Relaxed structures: W(110) on Ta-ended Ta2N(10−11) (ε-Fe2N structure)

The metal film is strained to fit the substrate, and the learned potential PET-MAD placed it. DFT then relaxed the substrate's upper half and the film's two nearest planes, with the rest of the film rigid.

The substrate's slab alone (18 N and 36 Ta atoms), relaxed in r2SCAN+rVV10:
54
Lattice="1.9307 -4.9132 0 12.5026 4.9132 0 0 0 28.7147" pbc="T T F"
N 4.612 -3.585 5.5
N 9.898 1.328 5.5
Ta 4.726 1.009 5.64
Ta 11.942 1.009 5.64
Ta 2.559 -3.684 5.957
N 6.355 -0.297 6.042
N 13.572 -0.297 6.042
Ta 7.845 1.229 5.957
Ta 4.801 -1.769 6.505
Ta 10.087 3.144 6.505
N 2.665 -1.759 6.614
N 9.882 -1.759 6.614
Ta 7.747 -1.654 6.89
Ta 13.033 3.26 6.89
Ta 2.764 0.173 7.452
Ta 9.98 0.173 7.452
Ta 5.882 0.456 8.083
Ta 13.099 0.456 8.083
Ta 2.876 -2.638 8.646
Ta 8.162 2.275 8.646
N 7.955 -2.501 8.883
N 13.241 2.412 8.883
Ta 5.829 -2.422 9.107
Ta 11.115 2.491 9.107
N 2.437 0.958 9.438
N 9.654 0.958 9.438
Ta 0.966 -0.565 9.728
Ta 8.183 -0.565 9.728
N 6.045 -0.46 9.996
N 11.331 4.453 9.996
Ta 3.896 -0.358 10.254
Ta 11.107 -0.358 10.259
Ta 6.255 1.515 10.872
Ta 13.458 1.522 10.897
Ta 3.923 -3.165 11.35
Ta 9.192 1.738 11.354
Ta 6.259 -1.327 11.913
Ta 11.527 3.587 11.925
N 4.107 -1.211 12.218
N 11.316 -1.213 12.202
Ta 1.969 -1.087 12.603
Ta 9.17 -1.101 12.558
N 5.802 2.244 12.807
N 12.994 2.267 12.925
Ta 4.292 0.789 13.022
Ta 11.521 0.764 13.081
N 4.146 -4.041 13.42
N 9.397 0.816 13.413
Ta 2.097 -3.904 13.533
Ta 7.306 0.887 13.571
Ta 9.608 2.753 14.029
Ta 4.474 -2.108 14.065
Ta 12.179 3.396 14.524
Ta 7.134 -1.81 14.578

The substrate's slab alone (18 N and 36 Ta atoms), relaxed in r2SCAN+rVV10:
54
Lattice="1.9307 -4.9132 0 12.5026 4.9132 0 0 0 28.7147" pbc="T T F"
N 4.612 -3.585 5.5
N 9.898 1.328 5.5
Ta 4.726 1.009 5.64
Ta 11.942 1.009 5.64
Ta 2.559 -3.684 5.957
N 6.355 -0.297 6.042
N 13.572 -0.297 6.042
Ta 7.845 1.229 5.957
Ta 4.801 -1.769 6.505
Ta 10.087 3.144 6.505
N 2.665 -1.759 6.614
N 9.882 -1.759 6.614
Ta 7.747 -1.654 6.89
Ta 13.033 3.26 6.89
Ta 2.764 0.173 7.452
Ta 9.98 0.173 7.452
Ta 5.882 0.456 8.083
Ta 13.099 0.456 8.083
Ta 2.876 -2.638 8.646
Ta 8.162 2.275 8.646
N 7.955 -2.501 8.883
N 13.241 2.412 8.883
Ta 5.829 -2.422 9.107
Ta 11.115 2.491 9.107
N 2.437 0.958 9.438
N 9.654 0.958 9.438
Ta 0.966 -0.565 9.728
Ta 8.183 -0.565 9.728
N 6.045 -0.46 9.996
N 11.331 4.453 9.996
Ta 3.891 -0.363 10.254
Ta 11.107 -0.362 10.254
Ta 6.244 1.519 10.885
Ta 13.461 1.519 10.885
Ta 3.922 -3.175 11.349
Ta 9.208 1.739 11.349
Ta 6.254 -1.323 11.917
Ta 11.54 3.59 11.917
N 4.108 -1.213 12.209
N 11.325 -1.213 12.209
Ta 1.967 -1.099 12.579
Ta 9.183 -1.099 12.579
N 5.798 2.256 12.879
N 13.014 2.256 12.879
Ta 4.307 0.779 13.057
Ta 11.524 0.779 13.057
N 2.212 0.842 13.412
N 9.429 0.842 13.412
Ta 2.079 -3.953 13.543
Ta 7.365 0.961 13.543
Ta 4.386 -2.135 14.043
Ta 9.672 2.778 14.043
Ta 6.996 -1.625 14.544
Ta 12.282 3.289 14.544

The strained film alone (40 W atoms), relaxed in r2SCAN+rVV10:
40
Lattice="1.9307 -4.9132 0 12.5026 4.9132 0 0 0 28.7147" pbc="T T F"
W 4.036 -4.019 16.851
W 6.151 -2.054 16.851
W 3.071 -1.563 16.851
W 11.345 -0.58 16.851
W 8.265 -0.089 16.851
W 5.185 0.403 16.851
W 13.459 1.385 16.851
W 10.379 1.877 16.851
W 7.3 2.368 16.851
W 12.494 3.842 16.851
W 2.491 -3.772 18.999
W 7.685 -2.298 18.999
W 4.605 -1.806 18.999
W 1.525 -1.315 18.999
W 9.799 -0.332 18.999
W 6.719 0.159 18.999
W 3.64 0.65 18.999
W 11.914 1.633 18.999
W 8.834 2.124 18.999
W 10.948 4.089 18.999
W 4.028 -4.015 21.239
W 6.143 -2.05 21.239
W 3.063 -1.558 21.239
W 11.337 -0.576 21.239
W 8.257 -0.084 21.239
W 5.177 0.407 21.239
W 13.451 1.39 21.239
W 10.371 1.881 21.239
W 7.292 2.372 21.239
W 12.486 3.846 21.239
W 2.489 -3.769 23.474
W 7.683 -2.295 23.474
W 4.603 -1.804 23.474
W 1.523 -1.313 23.474
W 9.797 -0.33 23.474
W 6.717 0.161 23.474
W 3.637 0.653 23.474
W 11.911 1.635 23.474
W 8.832 2.127 23.474
W 10.946 4.092 23.474
